Relaxed crystal structures

Sr2Sc2O5 (P-3m1), relaxed in r2SCAN:
{"group": "P-3m1", "cell": {"a": 3.444, "c": 11.731}, "sites": [["Sr", "2d", "1/3", "2/3", 0.1336], ["Sc", "2d", "1/3", "2/3", 0.6155], ["O", "1a", 0, 0, 0], ["O", "2c", 0, 0, 0.2652], ["O", "2d", "1/3", "2/3", 0.4303]]}

Sr2Sc2O5 (Pnma), relaxed in r2SCAN:
{"group": "Pnma", "cell": {"a": 5.745, "b": 15.699, "c": 5.948}, "sites": [["Sr", "8d", 0.4902, 0.1062, 0.0251], ["Sc", "4a", 0, 0, 0], ["Sc", "4c", 0.9497, 0.25, 0.9307], ["O", "8d", 0.2507, 0.9878, 0.2496], ["O", "8d", 0.0175, 0.1387, 0.0647], ["O", "4c", 0.6035, 0.25, 0.8722]]}

Sr2Sc2O5 (Cmcm), relaxed in r2SCAN:
{"group": "Cmcm", "cell": {"a": 3.18, "b": 11.257, "c": 13.827}, "sites": [["Sr", "4a", 0, 0, 0], ["Sr", "4c", 0, 0.5111, 0.25], ["Sc", "8f", 0, 0.2597, 0.1185], ["O", "4c", 0, 0.179, 0.25], ["O", "8f", 0, 0.345, 0.5581], ["O", "8f", 0, 0.1178, 0.6436]]}

Sr2Sc2O5 (Pnna), relaxed in r2SCAN:
{"group": "Pnna", "cell": {"a": 6.07, "b": 9.898, "c": 8.397}, "sites": [["Sr", "8e", 0.6452, 0.1824, 0.4428], ["Sc", "8e", 0.0317, 0.0609, 0.1665], ["O", "4c", 0.25, 0, 0.3568], ["O", "4c", 0.25, 0, 0.7291], ["O", "4d", 0.9681, 0.25, 0.25], ["O", "8e", 0.3774, 0.1244, 0.0555]]}

Sr2Sc2O5 (Pnma), relaxed in r2SCAN:
{"group": "Pnma", "cell": {"a": 5.818, "b": 4.01, "c": 22.247}, "sites": [["Sr", "4c", 0.5789, 0.75, 0.073], ["Sr", "4c", 0.0147, 0.75, 0.1979], ["Sc", "4c", 0.0768, 0.25, 0.0553], ["Sc", "4c", 0.5389, 0.25, 0.1855], ["O", "4c", 0.1456, 0.75, 0.0229], ["O", "4c", 0.5703, 0.75, 0.1818], ["O", "4c", 0.3746, 0.25, 0.0984], ["O", "4c", 0.8581, 0.25, 0.1205], ["O", "4c", 0.2612, 0.25, 0.24]]}

Sr2Sc2O5 (Pbcm), relaxed in r2SCAN:
{"group": "Pbcm", "cell": {"a": 5.752, "b": 11.891, "c": 15.682}, "sites": [["Sr", "8e", 0.4877, 0.5125, 0.1063], ["Sr", "8e", 0.9886, 0.2371, 0.1063], ["Sc", "4a", 0, 0, 0], ["Sc", "4c", 0.4982, 0.25, 0], ["Sc", "4d", 0.9531, 0.465, 0.25], ["Sc", "4d", 0.4515, 0.2852, 0.25], ["O", "8e", 0.248, 0.1258, 0.9915], ["O", "8e", 0.7482, 0.1241, 0.985], ["O", "8e", 0.0253, 0.5314, 0.1388], ["O", "8e", 0.5163, 0.2181, 0.1385], ["O", "4d", 0.6067, 0.4368, 0.25], ["O", "4d", 0.1053, 0.313, 0.25]]}

Sr2Sc2O5 (Pmma), relaxed in r2SCAN:
{"group": "Pmma", "cell": {"a": 5.757, "b": 7.832, "c": 5.759}, "sites": [["Sr", "2e", 0.25, 0, 0.2484], ["Sr", "2f", 0.25, 0.5, 0.2502], ["Sc", "4k", 0.25, 0.249, 0.7538], ["O", "2e", 0.25, 0, 0.7783], ["O", "4g", 0, 0.2987, 0], ["O", "4h", 0, 0.2826, 0.5]]}

Sr2Sc2O5 (Imma), relaxed in r2SCAN:
{"group": "Imma", "cell": {"a": 5.868, "b": 15.589, "c": 5.916}, "sites": [["Sr", "8h", 0, 0.89, 0.498], ["Sc", "4a", 0, 0, 0], ["Sc", "4e", 0, 0.25, 0.9642], ["O", "8g", 0.25, 0.9807, 0.25], ["O", "8h", 0, 0.1354, 0.0981], ["O", "4d", 0.25, 0.25, 0.75]]}

Sr2Sc2O5 (P21/c), relaxed in r2SCAN:
{"group": "P2_1/c", "cell": {"a": 13.391, "b": 5.651, "c": 16.763, "beta": 126.91}, "sites": [["Sr", "4e", 0.0322, 0.248, 0.0852], ["Sr", "4e", 0.3276, 0.7485, 0.0439], ["Sr", "4e", 0.3757, 0.2357, 0.222], ["Sr", "4e", 0.4522, 0.7432, 0.9036], ["Sc", "4e", 0.0981, 0.7415, 0.7631], ["Sc", "4e", 0.1539, 0.2488, 0.4612], ["Sc", "4e", 0.2156, 0.748, 0.1612], ["Sc", "4e", 0.2665, 0.2482, 0.8559], ["O", "4e", 0.0312, 0.6834, 0.11], ["O", "4e", 0.0768, 0.0632, 0.8159], ["O", "4e", 0.1613, 0.5254, 0.5441], ["O", "4e", 0.1841, 0.5385, 0.8885], ["O", "4e", 0.2034, 0.0332, 0.2369], ["O", "4e", 0.2053, 0.0314, 0.578], ["O", "4e", 0.2531, 0.5543, 0.2854], ["O", "4e", 0.331, 0.1578, 0.0021], ["O", "4e", 0.4091, 0.7097, 0.7309], ["O", "4e", 0.4532, 0.2046, 0.4082]]}

Sr2Sc2O5 (P21/c), relaxed in r2SCAN+rVV10:
{"group": "P2_1/c", "cell": {"a": 13.35, "b": 5.631, "c": 16.714, "beta": 126.9}, "sites": [["Sr", "4e", 0.0317, 0.248, 0.0853], ["Sr", "4e", 0.3284, 0.748, 0.0445], ["Sr", "4e", 0.3756, 0.2364, 0.222], ["Sr", "4e", 0.4516, 0.7437, 0.9035], ["Sc", "4e", 0.098, 0.7421, 0.7629], ["Sc", "4e", 0.154, 0.2486, 0.4615], ["Sc", "4e", 0.2158, 0.7481, 0.1613], ["Sc", "4e", 0.2663, 0.2485, 0.8562], ["O", "4e", 0.0312, 0.6839, 0.1097], ["O", "4e", 0.0773, 0.0642, 0.8161], ["O", "4e", 0.1616, 0.5251, 0.5444], ["O", "4e", 0.1837, 0.5397, 0.8887], ["O", "4e", 0.2034, 0.0326, 0.2372], ["O", "4e", 0.205, 0.0312, 0.5779], ["O", "4e", 0.2528, 0.5532, 0.285], ["O", "4e", 0.3316, 0.1586, 0.0029], ["O", "4e", 0.4096, 0.7107, 0.7313], ["O", "4e", 0.4533, 0.2054, 0.4084]]}
